Relaxed structures from a DFT study of an adlayer of Cp on Al-terminated θ-CuAl2(001)

They can include metastable forms and reference structures, such as a clean host or a free molecule. Learned potentials proposed many of the starting structures, and made any amorphous part.

A slab (Al80C25Cu30H25), relaxed in rev-vdW-DF2 with the first 60 atoms held:
160
Lattice="13.5152 0 0 0 13.5152 0 0 0 25" pbc="T T F"
Al 2.275 0.068 6
Al 5.474 0.428 6
Al 13.447 2.275 6
Al 3.131 2.635 6
Al 7.681 2.771 6
Al 10.88 3.131 6
Al 5.338 4.978 6
Al 8.537 5.338 6
Al 13.087 5.474 6
Al 2.771 5.834 6
Al 10.744 7.681 6
Al 0.428 8.041 6
Al 4.978 8.177 6
Al 8.177 8.537 6
Al 2.635 10.384 6
Al 5.834 10.744 6
Al 10.384 10.88 6
Al 0.068 11.24 6
Al 8.041 13.087 6
Al 11.24 13.447 6
Cu 0 0 7.218
Cu 9.461 1.352 7.218
Cu 5.406 2.703 7.218
Cu 1.352 4.055 7.218
Cu 10.812 5.406 7.218
Cu 6.758 6.758 7.218
Cu 2.703 8.109 7.218
Cu 12.164 9.461 7.218
Cu 8.109 10.812 7.218
Cu 4.055 12.164 7.218
Al 3.987 0.924 8.435
Al 7.186 1.284 8.435
Al 11.736 1.419 8.435
Al 1.419 1.779 8.435
Al 9.393 3.627 8.435
Al 12.591 3.987 8.435
Al 3.627 4.122 8.435
Al 6.826 4.482 8.435
Al 1.284 6.33 8.435
Al 4.482 6.69 8.435
Al 9.033 6.826 8.435
Al 12.232 7.186 8.435
Al 6.69 9.033 8.435
Al 9.889 9.393 8.435
Al 0.924 9.529 8.435
Al 4.122 9.889 8.435
Al 12.096 11.736 8.435
Al 1.779 12.096 8.435
Al 6.33 12.232 8.435
Al 9.529 12.591 8.435
Cu 0 0 9.653
Cu 9.461 1.352 9.653
Cu 5.406 2.703 9.653
Cu 1.352 4.055 9.653
Cu 10.812 5.406 9.653
Cu 6.758 6.758 9.653
Cu 2.703 8.109 9.653
Cu 12.164 9.461 9.653
Cu 8.109 10.812 9.653
Cu 4.055 12.164 9.653
Al 5.474 0.4 10.784
Al 13.436 2.249 10.795
Al 10.88 3.103 10.784
Al 5.327 4.953 10.796
Al 2.771 5.806 10.784
Al 10.733 7.655 10.796
Al 8.177 8.509 10.784
Al 2.623 10.358 10.795
Al 0.067 11.213 10.785
Al 8.029 13.061 10.794
Al 2.268 0.093 10.889
Al 3.116 2.619 10.926
Al 7.675 2.796 10.889
Al 8.521 5.322 10.926
Al 13.081 5.499 10.889
Al 0.412 8.025 10.926
Al 4.972 8.202 10.889
Al 5.818 10.728 10.926
Al 10.378 10.905 10.889
Al 11.225 13.431 10.926
Cu 9.421 1.309 12.08
Cu 1.311 4.012 12.081
Cu 6.717 6.716 12.082
Cu 12.123 9.42 12.082
Cu 4.014 12.122 12.08
Cu 5.371 2.696 12.154
Cu 10.777 5.399 12.153
Cu 2.667 8.1 12.153
Cu 8.073 10.803 12.153
Cu 13.48 13.506 12.154
Al 7.082 1.061 13
Al 12.486 3.765 13.001
Al 4.378 6.468 13.002
Al 9.785 9.171 13.002
Al 1.677 11.873 13.001
Al 4.207 0.771 13.22
Al 9.61 3.474 13.218
Al 1.503 6.176 13.22
Al 6.916 8.879 13.224
Al 12.322 11.582 13.224
Al 11.605 1.228 13.432
Al 0.997 1.879 13.366
Al 3.496 3.931 13.433
Al 6.402 4.584 13.368
Al 8.902 6.634 13.433
Al 11.81 7.286 13.366
Al 0.794 9.337 13.433
Al 3.705 9.986 13.362
Al 6.199 12.04 13.432
Al 9.111 12.689 13.362
C 2.149 1.864 15.036
C 7.554 4.568 15.037
C 12.961 7.27 15.037
C 4.854 9.973 15.035
C 10.259 12.676 15.035
C 3.329 0.869 15.081
C 8.732 3.57 15.079
C 0.625 6.274 15.081
C 6.036 8.98 15.083
C 11.441 11.684 15.083
C 10.977 0.505 15.279
H 8.454 2.531 15.32
C 2.871 3.206 15.28
H 0.347 5.234 15.322
C 8.28 5.908 15.28
H 5.761 7.94 15.326
C 0.17 8.612 15.28
H 11.166 10.644 15.326
C 5.572 11.318 15.278
H 3.052 13.344 15.322
H 10.34 1.306 15.683
H 2.237 4.008 15.687
H 7.649 6.711 15.689
H 13.053 9.414 15.688
H 4.935 12.118 15.683
H 1.483 1.646 15.902
H 6.889 4.35 15.903
H 12.295 7.053 15.902
H 4.186 9.754 15.898
H 9.591 12.457 15.898
C 4.325 1.515 15.965
C 9.731 4.213 15.962
C 1.622 6.919 15.965
C 7.027 9.63 15.97
C 12.432 12.334 15.97
C 12.164 0.148 16.078
C 4.06 2.846 16.075
C 9.469 5.545 16.073
C 1.359 8.249 16.074
C 6.759 10.96 16.077
H 5.197 1.008 16.382
H 10.603 3.704 16.377
H 2.494 6.41 16.382
H 7.899 9.125 16.392
H 13.304 11.829 16.392
H 12.78 0.872 16.615
H 4.68 3.568 16.61
H 10.092 6.265 16.607
H 1.98 8.971 16.61
H 7.376 11.684 16.614

A slab (Al80C25Cu30H25), relaxed in rev-vdW-DF2 with the first 60 atoms held:
160
Lattice="13.5152 0 0 0 13.5152 0 0 0 25" pbc="T T F"
Al 2.275 0.068 6
Al 5.474 0.428 6
Al 13.447 2.275 6
Al 3.131 2.635 6
Al 7.681 2.771 6
Al 10.88 3.131 6
Al 5.338 4.978 6
Al 8.537 5.338 6
Al 13.087 5.474 6
Al 2.771 5.834 6
Al 10.744 7.681 6
Al 0.428 8.041 6
Al 4.978 8.177 6
Al 8.177 8.537 6
Al 2.635 10.384 6
Al 5.834 10.744 6
Al 10.384 10.88 6
Al 0.068 11.24 6
Al 8.041 13.087 6
Al 11.24 13.447 6
Cu 0 0 7.218
Cu 9.461 1.352 7.218
Cu 5.406 2.703 7.218
Cu 1.352 4.055 7.218
Cu 10.812 5.406 7.218
Cu 6.758 6.758 7.218
Cu 2.703 8.109 7.218
Cu 12.164 9.461 7.218
Cu 8.109 10.812 7.218
Cu 4.055 12.164 7.218
Al 3.987 0.924 8.435
Al 7.186 1.284 8.435
Al 11.736 1.419 8.435
Al 1.419 1.779 8.435
Al 9.393 3.627 8.435
Al 12.591 3.987 8.435
Al 3.627 4.122 8.435
Al 6.826 4.482 8.435
Al 1.284 6.33 8.435
Al 4.482 6.69 8.435
Al 9.033 6.826 8.435
Al 12.232 7.186 8.435
Al 6.69 9.033 8.435
Al 9.889 9.393 8.435
Al 0.924 9.529 8.435
Al 4.122 9.889 8.435
Al 12.096 11.736 8.435
Al 1.779 12.096 8.435
Al 6.33 12.232 8.435
Al 9.529 12.591 8.435
Cu 0 0 9.653
Cu 9.461 1.352 9.653
Cu 5.406 2.703 9.653
Cu 1.352 4.055 9.653
Cu 10.812 5.406 9.653
Cu 6.758 6.758 9.653
Cu 2.703 8.109 9.653
Cu 12.164 9.461 9.653
Cu 8.109 10.812 9.653
Cu 4.055 12.164 9.653
Al 2.308 0.075 10.778
Al 3.156 2.631 10.795
Al 7.709 2.776 10.768
Al 8.562 5.33 10.791
Al 13.108 5.474 10.809
Al 0.446 8.033 10.818
Al 5 8.168 10.779
Al 5.859 10.728 10.783
Al 10.409 10.88 10.786
Al 11.27 13.432 10.769
Al 5.482 0.418 10.928
Al 13.423 2.271 10.892
Al 10.898 3.124 10.93
Al 5.306 4.981 10.896
Al 2.776 5.828 10.94
Al 10.722 7.671 10.89
Al 8.199 8.535 10.941
Al 2.613 10.376 10.901
Al 0.082 11.217 10.929
Al 8.004 13.098 10.872
Cu 9.503 1.329 12.065
Cu 5.412 2.671 12.149
Cu 1.382 4.026 12.09
Cu 6.808 6.729 12.094
Cu 12.175 9.427 12.109
Cu 8.115 10.816 12.114
Cu 4.106 12.12 12.08
Cu 0.035 13.481 12.132
Cu 10.829 5.367 12.168
Cu 2.72 8.084 12.165
Al 1.656 1.687 13.001
Al 7.059 4.356 12.978
Al 4.391 9.78 13.003
Al 9.759 12.526 12.965
Al 12.397 7.116 13.075
Al 7.337 1.491 13.201
Al 1.95 12.329 13.214
Al 11.669 1.026 13.292
Al 3.542 3.753 13.343
Al 12.753 4.249 13.275
Al 4.673 6.98 13.265
Al 10.024 9.673 13.262
Al 6.245 11.832 13.344
Al 4.187 0.799 13.434
Al 1.455 6.229 13.44
Al 8.938 6.386 13.364
Al 0.825 9.137 13.362
Al 12.293 11.648 13.415
Al 9.596 3.476 13.457
Al 6.977 8.913 13.477
C 11.69 2.1 14.992
C 3.553 4.891 15.028
C 0.837 10.297 15.031
C 6.258 12.953 15.033
C 7.257 0.613 15.067
C 12.657 3.299 15.102
C 4.547 6.07 15.105
C 1.864 11.448 15.072
C 8.09 8.566 15.157
C 9.387 9.397 15.222
C 4.921 0.169 15.28
H 8.298 0.334 15.296
C 10.331 2.773 15.278
H 0.188 3.028 15.325
C 2.206 5.602 15.279
C 8.649 7.134 15.281
H 2.898 11.148 15.305
C 13.032 11.061 15.264
H 5.584 5.794 15.358
H 9.259 10.443 15.544
H 9.547 2.091 15.638
H 1.412 4.957 15.684
H 7.938 6.386 15.67
H 12.21 10.462 15.673
H 4.117 13.056 15.692
H 11.924 1.402 15.828
H 3.767 4.205 15.879
H 1.031 9.63 15.902
H 6.473 12.284 15.899
C 6.623 1.616 15.951
C 3.888 7.055 15.991
C 9.914 7.28 16.021
C 10.332 8.572 15.994
C 1.246 12.466 15.952
C 5.291 1.359 16.068
C 11.995 4.2 16.075
C 2.557 6.787 16.085
H 7.477 8.79 16.059
C 13.423 12.243 16.054
C 10.674 3.89 16.176
H 7.139 2.487 16.36
H 10.476 6.454 16.45
H 4.393 7.924 16.418
H 11.27 8.926 16.421
H 1.779 13.323 16.37
H 4.575 1.986 16.602
H 12.492 5.042 16.561
H 1.828 7.402 16.617
H 12.716 12.884 16.584
H 9.939 4.423 16.78

A slab (Al80C30Cu30H30), relaxed in rev-vdW-DF2 with the first 60 atoms held:
170
Lattice="13.5152 0 0 0 13.5152 0 0 0 25" pbc="T T F"
Al 2.275 0.068 6
Al 5.474 0.428 6
Al 13.447 2.275 6
Al 3.131 2.635 6
Al 7.681 2.771 6
Al 10.88 3.131 6
Al 5.338 4.978 6
Al 8.537 5.338 6
Al 13.087 5.474 6
Al 2.771 5.834 6
Al 10.744 7.681 6
Al 0.428 8.041 6
Al 4.978 8.177 6
Al 8.177 8.537 6
Al 2.635 10.384 6
Al 5.834 10.744 6
Al 10.384 10.88 6
Al 0.068 11.24 6
Al 8.041 13.087 6
Al 11.24 13.447 6
Cu 0 0 7.218
Cu 9.461 1.352 7.218
Cu 5.406 2.703 7.218
Cu 1.352 4.055 7.218
Cu 10.812 5.406 7.218
Cu 6.758 6.758 7.218
Cu 2.703 8.109 7.218
Cu 12.164 9.461 7.218
Cu 8.109 10.812 7.218
Cu 4.055 12.164 7.218
Al 3.987 0.924 8.435
Al 7.186 1.284 8.435
Al 11.736 1.419 8.435
Al 1.419 1.779 8.435
Al 9.393 3.627 8.435
Al 12.591 3.987 8.435
Al 3.627 4.122 8.435
Al 6.826 4.482 8.435
Al 1.284 6.33 8.435
Al 4.482 6.69 8.435
Al 9.033 6.826 8.435
Al 12.232 7.186 8.435
Al 6.69 9.033 8.435
Al 9.889 9.393 8.435
Al 0.924 9.529 8.435
Al 4.122 9.889 8.435
Al 12.096 11.736 8.435
Al 1.779 12.096 8.435
Al 6.33 12.232 8.435
Al 9.529 12.591 8.435
Cu 0 0 9.653
Cu 9.461 1.352 9.653
Cu 5.406 2.703 9.653
Cu 1.352 4.055 9.653
Cu 10.812 5.406 9.653
Cu 6.758 6.758 9.653
Cu 2.703 8.109 9.653
Cu 12.164 9.461 9.653
Cu 8.109 10.812 9.653
Cu 4.055 12.164 9.653
Al 2.289 0.096 10.825
Al 10.934 3.104 10.754
Al 5.356 4.982 10.806
Al 13.097 5.471 10.819
Al 10.695 7.665 10.79
Al 0.433 8.01 10.775
Al 5.813 10.701 10.783
Al 0.129 11.204 10.822
Al 5.454 0.427 10.916
Al 13.467 2.25 10.863
Al 7.703 2.829 10.856
Al 8.523 5.359 10.943
Al 2.78 5.805 10.877
Al 4.967 8.166 10.873
Al 8.122 8.542 10.899
Al 2.66 10.323 10.899
Al 10.407 10.894 10.901
Al 7.981 13.095 10.863
Al 11.275 13.456 10.926
Al 3.135 2.635 10.953
Cu 4.025 12.113 12.024
Cu 9.473 1.348 12.056
Cu 1.34 4.056 12.053
Cu 10.81 5.352 12.108
Cu 12.185 9.403 12.089
Cu 5.412 2.696 12.168
Cu 6.769 6.818 12.157
Cu 2.704 8.05 12.158
Cu 8.104 10.802 12.15
Cu 0.035 13.506 12.183
Al 9.866 9.166 13.026
Al 12.63 3.888 13.147
Al 4.492 6.551 13.103
Al 12.262 7.055 13.068
Al 1.839 12.048 13.131
Al 9.503 12.599 13.073
Al 3.975 0.814 13.225
Al 7.263 1.373 13.158
Al 12.343 11.588 13.189
Al 6.162 11.906 13.22
Al 1.331 1.855 13.314
Al 9.867 3.419 13.272
Al 6.587 4.577 13.307
Al 4.164 9.831 13.251
Al 11.717 1.291 13.39
Al 3.607 3.98 13.422
Al 1.446 6.13 13.434
Al 9.034 6.665 13.36
Al 0.715 8.824 13.39
Al 6.895 9.061 13.558
C 1.945 10.978 14.898
C 10.436 12.648 14.879
C 5.964 13.063 14.886
C 7.789 4.546 14.973
C 4.624 0.261 15.147
C 6.997 0.671 15.085
C 8.957 3.549 15.096
C 3.329 10.369 15.139
C 11.618 11.679 15.1
C 11.067 0.501 15.218
C 2.584 3.844 15.184
C 8.503 5.886 15.214
C 1.006 9.79 15.17
C 1.54 2.707 15.254
C 1.767 5.154 15.291
H 11.324 10.643 15.335
H 7.983 0.318 15.426
H 8.69 2.525 15.378
H 13.513 10.03 15.525
H 4.095 11.08 15.471
H 3.807 13.134 15.506
H 10.349 1.254 15.576
C 0.279 3.37 15.625
H 7.855 6.657 15.633
H 9.636 12.402 15.614
C 0.415 4.737 15.668
H 9.399 8.309 15.744
C 7.215 8.968 15.688
H 1.758 11.777 15.653
H 6.121 12.308 15.681
H 7.077 4.371 15.813
H 6.691 8.008 15.812
H 1.81 1.844 15.883
H 12.885 2.837 15.905
H 2.22 5.941 15.912
C 4.981 1.388 16.018
C 6.318 1.627 15.986
H 3.313 3.774 16.01
C 9.946 4.222 15.963
H 13.127 5.423 15.951
C 9.689 5.556 16.021
C 1.787 8.857 15.996
C 8.65 9.05 16.007
C 3.11 9.182 15.97
C 12.473 12.366 16.087
C 12.157 0.169 16.155
H 10.797 3.716 16.423
H 3.908 8.61 16.447
C 6.626 10.098 16.408
H 6.819 2.432 16.523
H 1.357 7.987 16.495
H 5.56 10.286 16.495
H 4.257 1.967 16.591
H 10.296 6.294 16.551
H 13.28 11.89 16.645
H 12.669 0.893 16.791
C 8.88 10.183 16.756
C 7.624 10.828 17.012
H 9.848 10.521 17.124
H 7.489 11.734 17.604

A slab (Al80C30Cu30H30), relaxed in rev-vdW-DF2 with the first 60 atoms held:
170
Lattice="13.5152 0 0 0 13.5152 0 0 0 25" pbc="T T F"
Al 2.275 0.068 6
Al 5.474 0.428 6
Al 13.447 2.275 6
Al 3.131 2.635 6
Al 7.681 2.771 6
Al 10.88 3.131 6
Al 5.338 4.978 6
Al 8.537 5.338 6
Al 13.087 5.474 6
Al 2.771 5.834 6
Al 10.744 7.681 6
Al 0.428 8.041 6
Al 4.978 8.177 6
Al 8.177 8.537 6
Al 2.635 10.384 6
Al 5.834 10.744 6
Al 10.384 10.88 6
Al 0.068 11.24 6
Al 8.041 13.087 6
Al 11.24 13.447 6
Cu 0 0 7.218
Cu 9.461 1.352 7.218
Cu 5.406 2.703 7.218
Cu 1.352 4.055 7.218
Cu 10.812 5.406 7.218
Cu 6.758 6.758 7.218
Cu 2.703 8.109 7.218
Cu 12.164 9.461 7.218
Cu 8.109 10.812 7.218
Cu 4.055 12.164 7.218
Al 3.987 0.924 8.435
Al 7.186 1.284 8.435
Al 11.736 1.419 8.435
Al 1.419 1.779 8.435
Al 9.393 3.627 8.435
Al 12.591 3.987 8.435
Al 3.627 4.122 8.435
Al 6.826 4.482 8.435
Al 1.284 6.33 8.435
Al 4.482 6.69 8.435
Al 9.033 6.826 8.435
Al 12.232 7.186 8.435
Al 6.69 9.033 8.435
Al 9.889 9.393 8.435
Al 0.924 9.529 8.435
Al 4.122 9.889 8.435
Al 12.096 11.736 8.435
Al 1.779 12.096 8.435
Al 6.33 12.232 8.435
Al 9.529 12.591 8.435
Cu 0 0 9.653
Cu 9.461 1.352 9.653
Cu 5.406 2.703 9.653
Cu 1.352 4.055 9.653
Cu 10.812 5.406 9.653
Cu 6.758 6.758 9.653
Cu 2.703 8.109 9.653
Cu 12.164 9.461 9.653
Cu 8.109 10.812 9.653
Cu 4.055 12.164 9.653
Al 0.419 7.974 10.73
Al 2.31 0.102 10.791
Al 13.45 2.248 10.822
Al 7.67 2.788 10.769
Al 10.912 3.103 10.818
Al 5.335 4.972 10.766
Al 13.1 5.438 10.848
Al 2.799 5.806 10.833
Al 10.695 7.666 10.773
Al 5.009 8.187 10.832
Al 5.841 10.738 10.793
Al 0.108 11.201 10.841
Al 3.14 2.634 10.85
Al 8.551 5.318 10.858
Al 8.135 8.549 10.867
Al 2.636 10.348 10.875
Al 10.392 10.92 10.909
Al 7.97 13.111 10.856
Al 5.453 0.426 10.953
Al 11.249 13.479 10.964
Cu 9.443 1.417 12.093
Cu 1.367 4.03 12.102
Cu 10.843 5.344 12.108
Cu 12.17 9.418 12.101
Cu 4.059 12.136 12.085
Cu 5.334 2.678 12.152
Cu 6.845 6.792 12.169
Cu 2.742 8.058 12.157
Cu 8.095 10.773 12.166
Cu 0.012 13.475 12.165
Al 6.842 4.461 12.999
Al 4.548 6.494 12.997
Al 12.303 7.088 13.035
Al 9.848 9.098 12.987
Al 1.525 1.718 13.063
Al 12.588 3.766 13.051
Al 4.324 9.804 13.068
Al 1.83 11.993 13.053
Al 9.417 12.641 13.088
Al 0.791 9.018 13.248
Al 12.238 11.636 13.194
Al 7.316 1.735 13.305
Al 9.497 3.643 13.295
Al 1.357 6.188 13.254
Al 6.235 11.969 13.297
Al 4.039 0.839 13.388
Al 11.686 1.314 13.409
Al 3.53 3.997 13.359
Al 9.109 6.567 13.366
Al 6.833 8.972 13.551
C 10.284 12.712 14.911
C 6.17 13.138 14.979
C 7.133 0.83 15.132
C 1.759 11.163 15.134
C 11.47 11.742 15.118
C 4.795 0.279 15.241
C 10.946 0.568 15.195
C 0.798 10.06 15.277
H 8.15 0.554 15.44
H 8.344 8.21 15.369
H 13.238 10.178 15.378
H 11.161 10.711 15.367
H 10.232 1.342 15.52
C 3.153 4.162 15.52
C 9.407 4.168 15.482
C 8.992 5.578 15.504
C 3.038 10.596 15.492
H 1.471 12.175 15.455
H 8.692 3.359 15.65
C 2.51 5.46 15.59
H 7.946 5.883 15.587
H 3.034 6.414 15.592
C 7.389 8.709 15.565
H 3.976 11.142 15.577
H 4.022 13.113 15.628
C 1.512 8.914 15.687
H 9.527 12.507 15.703
C 2.126 3.196 15.826
H 4.207 4.019 15.782
C 1.147 5.255 15.842
C 2.885 9.242 15.78
H 6.384 12.43 15.807
H 2.283 2.123 15.931
H 1.062 7.957 15.94
H 8.17 10.808 15.896
C 0.912 3.856 15.974
C 10.73 4.13 16.006
H 0.399 6.032 15.967
C 10.082 6.312 16.039
H 3.696 8.568 16.039
C 5.108 1.412 16.137
C 6.423 1.732 16.072
C 12.306 12.435 16.131
C 12.01 0.242 16.168
H 11.305 3.22 16.163
H 13.465 3.386 16.162
H 6.072 6.949 16.155
H 10.092 7.386 16.223
C 7.455 10.035 16.176
C 11.148 5.434 16.298
C 6.359 7.989 16.316
H 6.892 2.567 16.599
H 4.369 1.933 16.745
H 12.113 5.719 16.707
H 13.081 11.957 16.731
H 12.521 0.978 16.795
C 5.821 8.848 17.249
C 6.489 10.118 17.155
H 6.268 10.991 17.77
H 5.019 8.616 17.949

A slab (Al80C30Cu30H30), relaxed in rev-vdW-DF2 with the first 60 atoms held:
170
Lattice="13.5152 0 0 0 13.5152 0 0 0 25" pbc="T T F"
Al 2.275 0.068 6
Al 5.474 0.428 6
Al 13.447 2.275 6
Al 3.131 2.635 6
Al 7.681 2.771 6
Al 10.88 3.131 6
Al 5.338 4.978 6
Al 8.537 5.338 6
Al 13.087 5.474 6
Al 2.771 5.834 6
Al 10.744 7.681 6
Al 0.428 8.041 6
Al 4.978 8.177 6
Al 8.177 8.537 6
Al 2.635 10.384 6
Al 5.834 10.744 6
Al 10.384 10.88 6
Al 0.068 11.24 6
Al 8.041 13.087 6
Al 11.24 13.447 6
Cu 0 0 7.218
Cu 9.461 1.352 7.218
Cu 5.406 2.703 7.218
Cu 1.352 4.055 7.218
Cu 10.812 5.406 7.218
Cu 6.758 6.758 7.218
Cu 2.703 8.109 7.218
Cu 12.164 9.461 7.218
Cu 8.109 10.812 7.218
Cu 4.055 12.164 7.218
Al 3.987 0.924 8.435
Al 7.186 1.284 8.435
Al 11.736 1.419 8.435
Al 1.419 1.779 8.435
Al 9.393 3.627 8.435
Al 12.591 3.987 8.435
Al 3.627 4.122 8.435
Al 6.826 4.482 8.435
Al 1.284 6.33 8.435
Al 4.482 6.69 8.435
Al 9.033 6.826 8.435
Al 12.232 7.186 8.435
Al 6.69 9.033 8.435
Al 9.889 9.393 8.435
Al 0.924 9.529 8.435
Al 4.122 9.889 8.435
Al 12.096 11.736 8.435
Al 1.779 12.096 8.435
Al 6.33 12.232 8.435
Al 9.529 12.591 8.435
Cu 0 0 9.653
Cu 9.461 1.352 9.653
Cu 5.406 2.703 9.653
Cu 1.352 4.055 9.653
Cu 10.812 5.406 9.653
Cu 6.758 6.758 9.653
Cu 2.703 8.109 9.653
Cu 12.164 9.461 9.653
Cu 8.109 10.812 9.653
Cu 4.055 12.164 9.653
Al 10.919 3.098 10.748
Al 2.296 0.079 10.805
Al 13.449 2.244 10.821
Al 5.368 4.977 10.808
Al 13.102 5.475 10.829
Al 2.8 5.8 10.849
Al 10.685 7.668 10.775
Al 0.434 8.012 10.78
Al 5.814 10.71 10.794
Al 0.137 11.192 10.82
Al 5.441 0.435 10.949
Al 3.145 2.623 10.87
Al 7.689 2.822 10.867
Al 8.527 5.348 10.938
Al 4.975 8.179 10.862
Al 8.123 8.541 10.898
Al 2.666 10.321 10.917
Al 10.403 10.883 10.897
Al 7.968 13.094 10.864
Al 11.255 13.437 10.913
Cu 4.035 12.12 12.045
Cu 9.454 1.332 12.054
Cu 1.361 4.022 12.099
Cu 10.811 5.349 12.099
Cu 6.784 6.813 12.15
Cu 12.184 9.403 12.089
Cu 8.104 10.791 12.147
Cu 0.001 13.471 12.148
Cu 5.369 2.702 12.195
Cu 2.704 8.033 12.163
Al 12.594 3.784 13.028
Al 9.866 9.162 13.031
Al 1.504 1.706 13.069
Al 4.515 6.552 13.076
Al 12.202 7.083 13.081
Al 1.841 12.073 13.144
Al 9.507 12.579 13.074
Al 7.241 1.374 13.162
Al 9.833 3.418 13.243
Al 12.345 11.58 13.195
Al 6.604 4.568 13.296
Al 1.325 6.142 13.307
Al 4.161 9.817 13.272
Al 6.175 11.881 13.252
Al 4.002 0.809 13.351
Al 11.705 1.268 13.382
Al 3.523 4.005 13.385
Al 9.041 6.656 13.359
Al 0.718 8.845 13.394
Al 6.889 9.048 13.561
C 1.947 10.995 14.901
C 10.441 12.631 14.888
C 6.059 13.021 14.931
C 7.798 4.529 14.972
C 7.079 0.649 15.093
C 8.977 3.542 15.084
C 3.333 10.376 15.138
C 11.637 11.685 15.117
C 4.721 0.217 15.209
C 11.053 0.495 15.204
C 8.504 5.872 15.212
C 1.004 9.806 15.175
H 8.087 0.316 15.383
H 8.721 2.515 15.365
H 11.364 10.648 15.367
C 2.953 4.142 15.524
H 13.513 10.057 15.529
H 4.098 11.087 15.473
H 10.334 1.25 15.553
C 2.223 5.403 15.577
H 2.693 6.385 15.64
H 7.855 6.64 15.635
H 9.643 12.377 15.623
H 3.911 13.084 15.578
H 9.413 8.281 15.721
C 7.229 8.947 15.688
H 1.77 11.785 15.668
H 6.251 12.284 15.735
C 1.987 3.114 15.813
H 3.998 4.072 15.845
H 7.09 4.341 15.812
C 0.873 5.108 15.841
H 6.704 7.986 15.802
H 2.211 2.055 15.928
C 9.971 4.22 15.94
C 6.423 1.579 16.038
C 0.729 3.699 15.954
C 9.701 5.551 16.007
H 0.072 5.837 15.963
C 1.779 8.895 16.035
C 8.667 9.017 16.004
C 3.101 9.212 16.004
C 12.167 0.203 16.121
C 5.091 1.327 16.103
H 13.309 3.173 16.137
C 12.501 12.402 16.074
H 10.835 3.72 16.383
C 6.646 10.06 16.44
H 10.308 6.292 16.531
H 3.895 8.656 16.509
H 5.582 10.256 16.526
H 6.936 2.373 16.58
H 1.34 8.048 16.567
H 13.327 11.948 16.62
H 12.687 0.957 16.717
H 4.382 1.884 16.716
C 8.901 10.129 16.782
C 7.648 10.769 17.061
H 9.872 10.456 17.154
H 7.517 11.658 17.678
